Relaxed structures from a DFT study of the midpoint of the slip by 1/2[1-11] on (110) in a random bcc Mo0.75Nb0.25 alloy

They can include metastable forms and reference structures, such as a clean host or a free molecule. Learned potentials proposed many of the starting structures, and made any amorphous part.

The alloy (54 Mo and 18 Nb atoms), relaxed in r2SCAN with the slip held at 50% of its length:
72
Lattice="7.3565 -5.2018 0 1.8391 10.4036 0 -1.3793 0 13.7001" pbc="T T T"
Nb 5.966 -1.297 1.226
Mo 5.043 1.317 1.237
Mo 6.951 -3.874 1.269
Mo 3.21 -1.312 1.33
Mo 2.325 1.316 1.322
Mo 7.821 1.32 1.265
Mo 1.425 3.924 1.265
Mo 4.121 3.885 1.303
Mo 6.867 3.862 1.256
Mo 3.175 6.457 1.331
Nb 5.963 6.475 1.257
Nb 2.307 9.112 1.327
Mo 4.13 -0.011 3.536
Nb 6.892 0.037 3.526
Nb 0.479 2.596 3.512
Mo 3.251 2.592 3.501
Mo 5.964 2.601 3.527
Mo 2.315 5.229 3.532
Mo 5.03 5.203 3.53
Nb 7.798 5.184 3.527
Mo 4.142 7.811 3.542
Mo 5.029 -2.583 3.572
Mo 1.416 -0.027 3.565
Mo 1.379 7.785 3.561
Nb 6.882 -3.904 5.822
Mo 3.218 -1.322 5.799
Mo 5.967 -1.293 5.78
Nb 2.316 1.286 5.786
Mo 5.064 1.263 5.776
Mo 7.828 1.318 5.778
Mo 1.374 3.935 5.787
Nb 4.128 3.902 5.759
Mo 6.901 3.894 5.783
Mo 3.22 6.531 5.786
Mo 5.959 6.526 5.77
Mo 2.307 9.077 5.784
Mo 5.054 -2.599 8.016
Mo 1.379 -0.011 8.031
Mo 4.127 0 8.023
Nb 6.919 -0.004 8.035
Mo 0.477 2.593 8.045
Nb 5.974 2.61 8.033
Mo 2.299 5.203 8.032
Nb 5.047 5.238 8.04
Mo 7.825 5.201 8.03
Mo 1.393 7.796 8.017
Mo 4.12 7.807 8.015
Mo 3.201 2.6 8.065
Nb 3.212 -1.303 10.267
Nb 6.002 -1.325 10.28
Mo -0.437 1.309 10.265
Mo 2.307 1.333 10.271
Mo 5.056 1.31 10.303
Mo 1.397 3.897 10.295
Mo 4.122 3.904 10.291
Mo 6.878 3.912 10.279
Mo 0.459 6.497 10.295
Mo 3.205 6.485 10.273
Mo 5.973 6.488 10.264
Nb 2.279 9.111 10.258
Mo 5.05 -2.6 12.488
Mo 4.208 0.038 12.489
Mo 6.899 -0.023 12.546
Mo 0.452 2.617 12.541
Mo 3.219 2.633 12.524
Mo 5.924 2.601 12.532
Mo 5.001 5.19 12.48
Nb 7.744 5.224 12.53
Mo 4.185 7.792 12.521
Nb 1.441 0.034 12.593
Mo 2.316 5.159 12.552
Nb 1.387 7.742 12.579

The alloy (54 Mo and 18 Nb atoms), relaxed in r2SCAN with the slip held at 50% of its length:
72
Lattice="7.3565 -5.2018 0 1.8391 10.4036 0 0.4598 -1.3005 13.7015" pbc="T T T"
Mo 3.717 1.326 1.029
Mo 6.423 1.345 1.03
Mo 5.507 3.889 1.042
Nb 7.33 -1.284 1.096
Mo 4.595 -1.243 1.114
Mo 0.93 1.31 1.099
Mo 8.229 3.842 1.082
Mo 2.804 3.893 1.054
Mo 1.829 6.483 1.094
Mo 4.597 6.45 1.113
Nb 5.505 -3.916 1.156
Nb 1.869 -1.316 1.15
Nb 2.342 1.267 3.49
Mo 5.096 1.289 3.473
Mo 7.793 1.314 3.506
Nb 1.391 3.946 3.518
Mo 4.178 3.929 3.514
Mo 6.858 3.927 3.504
Mo 3.238 6.475 3.543
Nb 2.255 9.094 3.544
Mo 6.876 -3.856 3.608
Mo 3.247 -1.359 3.593
Mo 5.943 -1.315 3.584
Mo 5.965 6.504 3.611
Mo 5.056 -2.622 5.824
Mo 7.814 -2.598 5.793
Nb 1.363 0.001 5.837
Nb 4.149 -0.004 5.803
Mo 6.908 -0.039 5.784
Mo 3.211 2.638 5.787
Nb 5.97 2.596 5.76
Mo 8.743 2.589 5.783
Mo 2.308 5.219 5.78
Mo 5.059 5.229 5.787
Mo 7.805 5.22 5.797
Mo 4.136 7.782 5.809
Mo 6.888 -3.895 8.033
Mo 3.22 -1.31 8.044
Mo 5.972 -1.297 8.038
Nb 7.818 1.308 8.041
Nb 1.404 3.895 8.038
Mo 4.137 3.897 8.041
Nb 6.883 3.936 8.047
Mo 3.236 6.49 8.023
Mo 5.958 6.503 8.03
Mo 2.305 9.108 8.05
Mo 2.312 1.297 8.059
Mo 5.041 1.301 8.067
Nb 5.056 -2.607 10.284
Nb 7.831 -2.621 10.308
Mo 1.385 0.017 10.272
Mo 4.146 0.035 10.278
Mo 6.888 0.008 10.307
Mo 3.238 2.599 10.298
Mo 5.968 2.603 10.303
Mo 8.715 2.615 10.284
Mo 2.301 5.19 10.301
Mo 5.06 5.176 10.289
Mo 7.814 5.191 10.298
Nb 4.119 7.809 10.26
Mo 6.873 -3.899 12.537
Nb 3.256 -1.27 12.529
Mo 6.006 -1.288 12.534
Mo 2.297 1.328 12.535
Mo 5.064 1.322 12.512
Mo 7.796 1.298 12.527
Mo 1.386 3.897 12.536
Mo 4.151 3.877 12.538
Mo 6.868 3.893 12.53
Nb 3.221 6.452 12.543
Mo 5.996 6.47 12.568
Nb 2.269 9.123 12.553

The alloy (54 Mo and 18 Nb atoms), relaxed in r2SCAN with the slip held at 50% of its length:
72
Lattice="7.3565 -5.2018 0 1.8391 10.4036 0 -0.4598 1.3005 13.701" pbc="T T T"
Mo 4.597 -1.282 1.098
Nb 7.346 -1.307 1.083
Mo 0.952 1.302 1.098
Mo 3.711 1.305 1.095
Mo 6.424 1.307 1.075
Mo 2.789 3.918 1.072
Mo 5.508 3.896 1.067
Mo 8.24 3.86 1.101
Mo 1.829 6.503 1.079
Mo 4.586 6.489 1.085
Nb 7.344 6.489 1.11
Nb 3.688 9.108 1.159
Nb 1.863 2.564 3.31
Mo 4.648 2.604 3.298
Mo 7.332 2.657 3.298
Mo 3.692 5.195 3.289
Mo 6.4 5.206 3.324
Mo 6.372 -2.562 3.377
Mo 2.826 -0.049 3.407
Mo 5.499 -0.003 3.353
Nb 0.908 5.267 3.382
Mo 2.775 7.761 3.383
Mo 5.517 7.783 3.363
Nb 1.832 10.397 3.41
Nb 5.049 5.202 5.738
Mo 5.024 -2.597 5.816
Mo 4.144 -0.036 5.829
Mo 6.865 0.014 5.823
Mo 6.013 2.544 5.774
Nb 0.421 2.611 5.792
Nb 3.259 2.587 5.775
Mo 7.825 5.203 5.819
Mo 2.29 5.25 5.804
Mo 1.386 7.8 5.771
Mo 4.139 7.862 5.818
Mo 1.393 -0.025 5.856
Mo 3.202 -1.299 8.05
Mo 5.98 -1.304 8.037
Mo 2.294 1.299 8.039
Mo 5.048 1.302 8.044
Mo 3.217 6.504 8.05
Mo 6.904 -3.893 8.068
Nb 7.842 1.291 8.052
Mo 1.401 3.895 8.065
Mo 4.118 3.899 8.069
Nb 6.896 3.906 8.052
Nb 5.96 6.536 8.063
Mo 2.312 9.096 8.05
Mo 5.053 -2.611 10.307
Nb 1.361 0.009 10.266
Nb 4.137 -0.002 10.285
Nb 6.914 -0.02 10.317
Mo 0.472 2.618 10.28
Mo 3.234 2.635 10.288
Mo 5.969 2.611 10.317
Mo 2.321 5.197 10.309
Mo 5.044 5.202 10.314
Mo 7.793 5.213 10.294
Mo 1.377 7.788 10.314
Mo 4.135 7.779 10.3
Mo 5.958 -1.297 12.531
Nb 2.349 1.326 12.543
Mo 7.824 1.299 12.547
Mo 4.15 3.918 12.541
Mo 6.865 3.907 12.545
Mo 3.229 6.475 12.55
Mo 5.941 6.493 12.536
Nb 2.284 9.06 12.549
Nb 6.871 -3.881 12.557
Mo 3.23 -1.325 12.565
Mo 5.087 1.315 12.551
Mo 1.395 3.916 12.551

The alloy (54 Mo and 18 Nb atoms), relaxed in r2SCAN with the slip held at 50% of its length:
72
Lattice="7.3565 -5.2018 0 1.8391 10.4036 0 1.3793 0 13.7047" pbc="T T T"
Mo 4.592 -1.287 1.115
Nb 7.339 -1.307 1.091
Mo 0.943 1.316 1.094
Mo 3.707 1.315 1.115
Mo 6.417 1.312 1.082
Mo 2.798 3.913 1.088
Mo 5.511 3.895 1.101
Mo 8.238 3.858 1.104
Mo 1.842 6.494 1.089
Mo 4.597 6.479 1.101
Nb 7.338 6.493 1.116
Nb 3.692 9.107 1.144
Nb 8.27 0.037 3.329
Nb 1.86 2.594 3.346
Mo 4.635 2.587 3.336
Mo 7.325 2.609 3.33
Mo 3.722 5.206 3.34
Nb 9.183 5.193 3.344
Mo 2.788 7.776 3.347
Mo 6.402 -2.578 3.392
Mo 2.787 -0.019 3.38
Mo 5.498 -0.002 3.358
Mo 6.396 5.202 3.361
Mo 5.511 7.813 3.356
Mo 8.312 3.892 5.539
Mo 1.853 6.51 5.516
Mo 4.591 -1.321 5.617
Mo 7.351 -1.276 5.617
Nb 3.739 1.282 5.642
Mo 6.521 1.273 5.628
Mo 2.721 3.909 5.574
Mo 4.567 6.529 5.633
Mo 7.285 6.532 5.553
Mo 3.675 9.079 5.609
Nb 0.859 1.302 5.695
Nb 5.531 3.905 5.662
Mo 5.076 -2.604 8.03
Nb 8.728 2.605 7.998
Nb 2.315 5.201 7.999
Nb 7.824 5.225 8.004
Mo 7.811 -2.574 8.08
Mo 1.438 -0.012 8.079
Mo 4.127 -0.007 8.075
Mo 6.823 0.016 8.07
Mo 3.194 2.598 8.084
Mo 5.903 2.583 8.109
Mo 5.074 5.209 8.127
Mo 4.214 7.79 8.058
Mo 6.903 -3.925 10.315
Nb 3.205 -1.304 10.275
Nb 5.971 -1.298 10.299
Nb 8.744 -1.307 10.328
Mo 2.307 1.322 10.311
Mo 7.803 1.321 10.321
Mo 5.052 1.351 10.318
Mo 4.15 3.91 10.33
Mo 6.901 3.892 10.334
Mo 9.632 3.903 10.292
Mo 3.21 6.492 10.321
Mo 6.001 6.457 10.308
Mo 7.787 -2.591 12.539
Mo 7.789 5.184 12.548
Mo 5.074 -2.633 12.574
Nb 1.354 0.014 12.564
Nb 4.188 0.028 12.554
Mo 6.917 0.023 12.566
Mo 3.223 2.625 12.572
Mo 5.986 2.625 12.56
Mo 8.709 2.603 12.564
Mo 2.302 5.206 12.561
Mo 5.075 5.17 12.565
Nb 4.134 7.748 12.553

The alloy (54 Mo and 18 Nb atoms), relaxed in r2SCAN with the slip held at 50% of its length:
72
Lattice="7.3565 -5.2018 0 1.8391 10.4036 0 -1.3793 0 13.7052" pbc="T T T"
Nb 5.497 -3.906 1.12
Nb 1.856 -1.297 1.145
Mo 4.595 -1.287 1.111
Nb 7.337 -1.308 1.097
Mo 0.94 1.313 1.093
Mo 3.706 1.312 1.113
Mo 6.42 1.306 1.107
Mo 2.793 3.915 1.103
Mo 5.513 3.897 1.127
Mo 8.24 3.858 1.125
Mo 1.841 6.494 1.112
Mo 4.596 6.485 1.117
Nb 1.857 2.6 3.344
Mo 4.619 2.599 3.337
Mo 3.689 -2.6 3.36
Mo 6.406 -2.575 3.403
Nb -0.017 -0.024 3.354
Mo 2.793 -0.026 3.371
Mo 5.5 0.005 3.362
Mo 7.338 2.605 3.359
Nb 0.916 5.243 3.369
Mo 3.702 5.216 3.359
Mo 6.407 5.2 3.368
Mo 2.775 7.769 3.38
Mo 5.503 -3.886 5.589
Mo 1.863 -1.344 5.575
Mo 4.593 -1.317 5.612
Mo 7.333 -1.278 5.619
Nb 0.908 1.295 5.642
Nb 3.693 1.297 5.615
Mo 6.441 1.272 5.624
Mo 2.739 3.949 5.631
Nb 5.515 3.899 5.605
Mo 8.286 3.883 5.609
Mo 1.842 6.521 5.613
Mo 4.611 6.517 5.606
Mo 3.696 -2.602 7.823
Mo 6.44 -2.598 7.815
Mo 0.068 0.001 7.776
Mo 2.755 -0.008 7.841
Mo 3.67 5.201 7.843
Mo 2.834 7.782 7.804
Mo 5.443 0.006 7.861
Mo 1.826 2.599 7.898
Mo 4.528 2.621 7.922
Nb 7.35 2.603 7.931
Nb 0.905 5.184 7.945
Nb 6.461 5.241 7.922
Mo -0.472 1.321 10.248
Nb 2.203 9.118 10.21
Nb 3.201 -1.291 10.255
Nb 6.038 -1.31 10.285
Mo 5.07 1.314 10.338
Mo 2.318 1.351 10.313
Mo 3.21 6.467 10.272
Mo 5.972 6.509 10.34
Mo 1.45 3.876 10.394
Mo 4.166 3.917 10.351
Mo 6.827 3.887 10.388
Mo 0.47 6.462 10.413
Mo 5.03 -2.589 12.531
Nb 1.427 0.026 12.535
Mo 4.169 0.005 12.561
Mo 6.899 -0.005 12.585
Mo 0.467 2.622 12.578
Mo 3.241 2.609 12.59
Mo 5.94 2.603 12.598
Mo 2.329 5.165 12.597
Mo 5.012 5.196 12.569
Nb 7.79 5.229 12.581
Nb 1.383 7.761 12.574
Mo 4.139 7.785 12.564

The alloy (54 Mo and 18 Nb atoms), relaxed in r2SCAN with the slip held at 50% of its length:
72
Lattice="7.3565 -5.2018 0 1.8391 10.4036 0 0.4598 -1.3005 13.7009" pbc="T T T"
Nb 5.487 -3.907 1.133
Nb 1.845 -1.296 1.145
Mo 4.585 -1.287 1.137
Nb 7.345 -1.315 1.12
Mo 0.924 1.321 1.094
Mo 3.693 1.325 1.135
Mo 6.431 1.309 1.134
Mo 2.806 3.905 1.116
Mo 5.521 3.891 1.14
Mo 8.248 3.855 1.119
Mo 1.86 6.494 1.123
Mo 4.589 6.486 1.124
Mo 4.624 2.592 3.346
Nb 7.338 -5.218 3.366
Mo 3.677 -2.594 3.382
Mo 6.402 -2.578 3.416
Mo 2.785 -0.023 3.385
Mo 5.499 -0.001 3.379
Nb 8.282 0.035 3.379
Nb 1.857 2.593 3.357
Mo 7.348 2.603 3.364
Mo 3.706 5.215 3.37
Mo 6.404 5.205 3.373
Mo 2.775 7.779 3.387
Mo 5.502 -3.88 5.611
Mo 1.849 -1.324 5.617
Mo 4.595 -1.318 5.637
Mo 7.34 -1.29 5.629
Nb 3.692 1.289 5.634
Mo 6.439 1.26 5.622
Mo 2.753 3.937 5.632
Nb 5.511 3.897 5.6
Mo 8.283 3.891 5.613
Mo 1.853 6.519 5.615
Mo 4.604 6.528 5.618
Nb 0.905 1.301 5.665
Mo 3.67 -2.6 7.849
Mo 2.784 7.788 7.834
Mo 7.384 -5.204 7.859
Mo 6.435 -2.598 7.865
Mo 2.767 -0.006 7.874
Mo 5.499 0.003 7.883
Nb 8.287 -0.008 7.881
Mo 1.842 2.599 7.895
Mo 4.565 2.609 7.912
Nb 7.353 2.605 7.866
Mo 3.672 5.201 7.859
Nb 6.431 5.236 7.873
Mo 5.542 -3.967 10.098
Nb 1.828 -1.319 10.083
Nb 4.639 -1.306 10.137
Mo 0.93 1.281 10.093
Mo 3.654 1.35 10.129
Mo 5.487 3.908 10.136
Mo 8.253 3.894 10.08
Mo 1.824 6.513 10.118
Mo 4.628 6.473 10.087
Nb 7.383 -1.316 10.198
Mo 6.402 1.362 10.163
Mo 2.756 3.94 10.167
Mo 6.849 -3.808 12.516
Nb 9.575 3.968 12.549
Nb 3.228 6.44 12.516
Nb 3.242 -1.274 12.554
Mo 2.302 1.347 12.557
Mo 5.091 1.271 12.586
Mo 7.795 1.276 12.598
Mo 4.182 3.819 12.599
Mo 1.424 3.893 12.621
Mo 6.848 3.886 12.561
Mo 5.997 6.474 12.563
Mo 6.004 -1.29 12.653

The alloy (54 Mo and 18 Nb atoms), relaxed in r2SCAN with the slip held at 50% of its length:
72
Lattice="7.3565 -5.2018 0 1.8391 10.4036 0 -1.3793 0 13.7011" pbc="T T T"
Nb 3.251 -1.3 1.207
Nb 7.818 1.323 1.245
Nb 6.872 3.949 1.236
Mo 5.994 6.492 1.227
Mo 6.927 -3.929 1.322
Mo 6.034 -1.293 1.317
Mo 2.285 1.317 1.278
Mo 1.369 3.853 1.336
Mo 4.072 3.894 1.319
Mo 3.253 6.468 1.262
Mo 2.324 9.11 1.284
Mo 5.002 1.346 1.353
Nb 5.061 -2.611 3.531
Mo 1.408 0.022 3.52
Mo 5.95 2.608 3.526
Mo 2.312 5.193 3.541
Mo 5.047 5.172 3.521
Mo 7.824 5.195 3.512
Mo 1.373 7.809 3.511
Nb 4.116 7.78 3.525
Mo 4.108 0.026 3.56
Nb 6.894 -0.003 3.568
Mo 0.505 2.594 3.553
Mo 3.213 2.606 3.561
Nb 6.896 -3.869 5.771
Mo 3.243 -1.292 5.799
Mo 5.958 -1.284 5.815
Mo 2.325 1.308 5.804
Mo 5.04 1.293 5.783
Mo 7.814 1.277 5.783
Mo 1.389 3.894 5.777
Mo 4.121 3.893 5.773
Nb 6.858 3.886 5.756
Mo 3.236 6.482 5.771
Mo 5.939 6.509 5.799
Nb 2.341 9.098 5.766
Mo 5.045 -2.571 8.039
Mo 1.41 0.025 8.035
Mo 4.134 -0.006 8.028
Mo 6.866 -0.022 8.02
Mo 0.46 2.61 8.033
Mo 3.238 2.582 8.013
Mo 5.935 2.573 8.04
Nb 2.334 5.186 8.01
Mo 5.072 5.221 8.026
Nb 1.354 7.768 8.027
Mo 4.162 7.819 8.046
Nb 7.796 5.221 8.066
Mo 3.233 -1.292 10.27
Mo 5.941 -1.296 10.265
Mo -0.488 1.331 10.293
Mo 2.322 1.278 10.263
Mo 5.074 1.281 10.268
Nb 1.364 3.875 10.288
Nb 4.16 3.896 10.275
Mo 6.894 3.89 10.295
Mo 0.473 6.497 10.275
Mo 3.22 6.52 10.286
Mo 5.967 6.512 10.278
Nb 2.29 9.127 10.29
Mo 1.317 0.026 12.497
Nb 6.976 -0.032 12.543
Mo 0.509 2.56 12.531
Mo 5.998 2.627 12.475
Mo 5.053 5.229 12.49
Mo 7.795 5.192 12.545
Mo 4.066 7.792 12.462
Nb 5.033 -2.622 12.578
Nb 4.092 0.039 12.582
Mo 3.254 2.617 12.569
Mo 2.375 5.192 12.559
Mo 1.364 7.811 12.559

The alloy (54 Mo and 18 Nb atoms), relaxed in r2SCAN with the slip held at 50% of its length:
72
Lattice="7.3565 -5.2018 0 1.8391 10.4036 0 0.4598 -1.3005 13.6996" pbc="T T T"
Mo 5.489 -3.908 1.003
Mo 0.945 1.33 1.045
Mo 4.599 6.481 1.024
Mo 1.836 -1.269 1.089
Mo 7.367 -1.316 1.123
Mo 3.677 1.35 1.098
Mo 6.433 1.297 1.126
Mo 2.8 3.853 1.065
Mo 5.504 3.894 1.1
Nb 8.268 3.951 1.114
Nb 1.882 6.468 1.135
Nb 4.562 -1.306 1.156
Nb 6.929 -3.917 3.476
Mo 2.354 1.27 3.539
Nb 1.38 3.93 3.53
Mo 4.143 3.897 3.536
Mo 3.213 6.509 3.539
Nb 5.965 6.487 3.471
Mo 2.332 9.042 3.522
Mo 3.233 -1.275 3.59
Mo 5.959 -1.256 3.605
Mo 5.038 1.299 3.567
Mo 7.755 1.354 3.559
Mo 6.866 3.85 3.564
Mo 5.1 -2.607 5.807
Mo 7.798 -2.589 5.819
Nb 1.377 0.044 5.784
Mo 4.165 0.013 5.829
Mo 6.875 -0.01 5.798
Mo 3.217 2.602 5.776
Mo 5.953 2.598 5.792
Nb 8.696 2.584 5.784
Mo 2.286 5.181 5.792
Mo 5.078 5.18 5.776
Mo 7.782 5.21 5.797
Nb 4.189 7.788 5.777
Mo 6.89 -3.88 8.046
Mo 3.257 -1.284 8.046
Mo 5.974 -1.309 8.04
Mo 2.298 1.308 8.04
Mo 5.068 1.289 8.024
Mo 1.342 3.885 8.03
Nb 4.166 3.894 8.016
Mo 6.907 3.923 8.036
Nb 3.197 6.466 8.038
Mo 7.769 1.281 8.053
Mo 6.007 6.516 8.056
Nb 2.286 9.116 8.076
Mo 5.074 -2.597 10.281
Mo 7.788 -2.6 10.262
Mo 1.37 0.014 10.304
Mo 4.15 -0.015 10.273
Mo 6.901 -0.002 10.278
Nb 3.197 2.585 10.289
Nb 5.994 2.603 10.296
Mo 8.724 2.593 10.307
Mo 2.295 5.209 10.289
Mo 5.074 5.213 10.312
Mo 7.806 5.199 10.284
Nb 4.146 7.815 10.308
Nb 6.887 -3.915 12.536
Nb 5.948 -1.265 12.54
Mo 2.319 1.273 12.534
Mo 5.054 1.306 12.55
Mo 7.819 1.318 12.54
Nb 1.401 3.897 12.524
Mo 6.91 3.89 12.544
Mo 3.215 6.525 12.546
Mo 5.943 6.498 12.509
Mo 2.314 9.097 12.513
Mo 3.212 -1.291 12.552
Mo 4.166 3.894 12.553

The alloy (54 Mo and 18 Nb atoms), relaxed in r2SCAN with the slip held at 50% of its length:
72
Lattice="7.3565 -5.2018 0 1.8391 10.4036 0 -0.4598 1.3005 13.7031" pbc="T T T"
Nb 4.589 -1.307 1.105
Mo 7.377 -1.307 1.109
Mo 0.929 1.314 1.075
Mo 3.673 1.328 1.088
Mo 6.43 1.319 1.122
Mo 2.77 3.884 1.114
Mo 5.501 3.885 1.093
Nb 8.284 3.929 1.074
Nb 1.871 6.514 1.106
Mo 4.599 6.485 1.074
Mo 7.326 6.473 1.083
Mo 3.694 9.116 1.073
Mo 2.781 0.067 3.279
Mo 1.903 2.559 3.34
Mo 6.414 5.137 3.264
Mo 3.705 5.171 3.348
Mo 1.867 10.383 3.276
Nb 6.434 -2.62 3.36
Mo 5.478 0.049 3.383
Mo 4.602 2.608 3.358
Mo 7.341 2.635 3.361
Nb 0.929 5.182 3.427
Mo 2.74 7.832 3.35
Nb 5.455 7.794 3.424
Nb 1.446 -0.04 5.718
Nb 7.769 5.184 5.702
Mo 4.155 -0.025 5.81
Mo 6.839 0.049 5.848
Mo 3.263 2.624 5.82
Mo 5.945 2.586 5.805
Nb 0.483 2.677 5.793
Mo 2.312 5.22 5.832
Mo 5.04 5.217 5.769
Mo 1.367 7.729 5.785
Mo 4.15 7.737 5.838
Mo 5.035 -2.559 5.88
Mo 2.331 1.317 8.045
Mo 4.152 3.882 8.037
Mo 6.862 3.879 8.045
Nb 3.248 6.49 8.036
Nb 2.281 9.076 8.037
Nb 6.892 -3.899 8.076
Mo 3.241 -1.278 8.082
Mo 5.961 -1.278 8.069
Mo 5.051 1.301 8.056
Mo 7.775 1.292 8.059
Mo 1.365 3.915 8.055
Mo 6.003 6.507 8.055
Mo 5.052 -2.607 10.298
Nb 1.388 0.009 10.315
Mo 4.153 0.002 10.293
Mo 6.866 0.005 10.277
Mo 0.448 2.615 10.313
Mo 3.225 2.587 10.277
Mo 5.982 2.6 10.287
Nb 2.272 5.187 10.302
Nb 5.078 5.202 10.299
Mo 7.81 5.194 10.319
Mo 1.376 7.814 10.298
Mo 4.155 7.811 10.329
Mo 6.913 -3.902 12.532
Mo 3.195 -1.312 12.531
Nb 5.026 1.34 12.534
Nb 7.834 1.293 12.546
Mo 1.405 3.87 12.547
Mo 6.886 3.924 12.54
Nb 5.979 -1.319 12.554
Mo 2.29 1.315 12.553
Mo 4.122 3.915 12.561
Mo 3.25 6.493 12.57
Mo 5.982 6.501 12.563
Mo 2.304 9.112 12.555

The alloy (54 Mo and 18 Nb atoms), relaxed in r2SCAN with the slip held at 50% of its length:
72
Lattice="7.3565 -5.2018 0 1.8391 10.4036 0 1.3793 0 13.6998" pbc="T T T"
Nb 4.588 -1.3 1.108
Mo 7.379 -1.307 1.112
Mo 0.936 1.299 1.107
Mo 3.671 1.324 1.106
Mo 6.425 1.329 1.128
Mo 2.771 3.873 1.119
Mo 5.493 3.89 1.104
Nb 8.277 3.937 1.102
Nb 1.876 6.52 1.109
Mo 4.604 6.476 1.088
Mo 7.331 6.468 1.097
Mo 3.69 9.125 1.097
Mo 7.336 2.605 3.349
Mo 3.687 5.189 3.333
Mo 6.443 5.168 3.33
Mo 2.729 7.822 3.346
Nb 6.457 -2.615 3.359
Mo 2.773 0.037 3.353
Mo 5.491 0.024 3.373
Nb 8.278 -0.012 3.379
Mo 1.887 2.586 3.356
Mo 4.591 2.604 3.355
Mo 9.2 5.199 3.355
Nb 5.49 7.787 3.357
Mo 5.465 3.865 5.522
Mo 4.596 6.452 5.521
Mo 4.641 -1.306 5.627
Mo 3.722 1.306 5.619
Mo 6.426 1.292 5.584
Nb 0.909 1.356 5.631
Mo 2.786 3.911 5.603
Mo 1.861 6.486 5.639
Nb 3.729 9.101 5.586
Mo 7.358 -1.265 5.652
Nb 8.218 3.891 5.651
Mo 7.289 6.51 5.659
Mo 4.176 0.002 8.041
Mo 3.19 2.594 8.024
Mo 5.984 2.584 8.004
Nb 5.082 5.169 7.972
Nb 4.14 7.744 8.017
Mo 5.112 -2.569 8.116
Mo 7.805 -2.556 8.111
Nb 1.382 0.01 8.084
Mo 6.901 0.017 8.058
Mo 8.687 2.581 8.097
Mo 2.224 5.174 8.066
Mo 7.835 5.251 8.106
Mo 6.901 -3.915 10.313
Nb 3.227 -1.293 10.324
Mo 5.986 -1.294 10.311
Mo 8.713 -1.301 10.282
Mo 2.304 1.305 10.329
Mo 5.062 1.292 10.286
Mo 7.809 1.306 10.298
Nb 4.113 3.892 10.299
Nb 6.905 3.911 10.31
Mo 9.649 3.885 10.34
Mo 3.217 6.511 10.3
Mo 5.989 6.515 10.337
Mo 5.036 -2.615 12.54
Mo 1.396 -0.003 12.547
Nb 6.867 0.037 12.539
Mo 8.728 2.625 12.548
Nb 2.315 5.196 12.546
Nb 7.821 -2.626 12.564
Mo 4.129 0.016 12.569
Mo 3.243 2.572 12.554
Mo 5.962 2.616 12.569
Mo 5.082 5.195 12.572
Mo 7.82 5.198 12.575
Mo 4.145 7.816 12.568

The alloy (54 Mo and 18 Nb atoms), relaxed in r2SCAN with the slip held at 50% of its length:
72
Lattice="7.3565 -5.2018 0 1.8391 10.4036 0 -1.3793 0 13.6997" pbc="T T T"
Mo 5.489 -3.939 1.114
Mo 1.855 -1.282 1.114
Nb 4.591 -1.301 1.113
Mo 7.379 -1.303 1.115
Mo 0.933 1.304 1.116
Mo 3.671 1.33 1.113
Mo 6.426 1.329 1.128
Mo 2.771 3.877 1.126
Mo 5.491 3.889 1.117
Nb 8.275 3.934 1.127
Nb 1.877 6.516 1.116
Mo 4.605 6.47 1.1
Nb 3.648 -2.62 3.382
Nb 6.449 -2.609 3.36
Mo 0.014 -0.006 3.358
Mo 2.77 0.031 3.357
Mo 5.487 0.032 3.375
Mo 1.884 2.593 3.36
Mo 4.598 2.606 3.365
Mo 7.327 2.608 3.365
Nb 0.914 5.192 3.377
Mo 3.701 5.183 3.363
Mo 6.427 5.175 3.36
Mo 2.752 7.806 3.366
Mo 5.483 -3.903 5.637
Nb 1.883 -1.31 5.623
Mo 4.624 -1.296 5.625
Mo 7.342 -1.289 5.616
Nb 0.922 1.324 5.601
Mo 3.706 1.313 5.612
Mo 6.414 1.297 5.585
Mo 2.769 3.9 5.578
Mo 5.493 3.901 5.612
Nb 8.233 3.888 5.616
Mo 1.836 6.481 5.618
Mo 4.617 6.484 5.622
Mo 5.528 -0.007 7.823
Mo 1.856 2.61 7.836
Mo 4.6 2.569 7.806
Mo 0.867 5.195 7.78
Mo 3.734 -2.586 7.876
Mo 6.431 -2.576 7.869
Nb -0.018 0.042 7.942
Mo 2.817 0.015 7.881
Mo 7.298 2.58 7.881
Nb 3.679 5.189 7.875
Mo 6.417 5.196 7.874
Nb 2.757 7.775 7.933
Nb 1.337 3.908 10.247
Mo 3.231 -1.312 10.319
Mo 5.91 -1.296 10.271
Mo 2.293 1.281 10.289
Mo 5.055 1.289 10.276
Nb 4.196 3.872 10.306
Mo 6.928 3.914 10.344
Mo 0.454 6.537 10.275
Mo 5.981 6.486 10.297
Mo -0.47 1.337 10.37
Mo 3.23 6.49 10.403
Nb 2.305 9.114 10.389
Nb 4.103 0.039 12.545
Nb 6.919 -0.005 12.541
Nb 5.055 -2.623 12.574
Mo 1.374 0.02 12.592
Mo 0.484 2.579 12.563
Mo 3.193 2.619 12.567
Mo 5.974 2.623 12.561
Mo 2.326 5.193 12.571
Mo 5.078 5.185 12.593
Mo 7.826 5.2 12.573
Mo 1.374 7.819 12.593
Mo 4.125 7.781 12.562
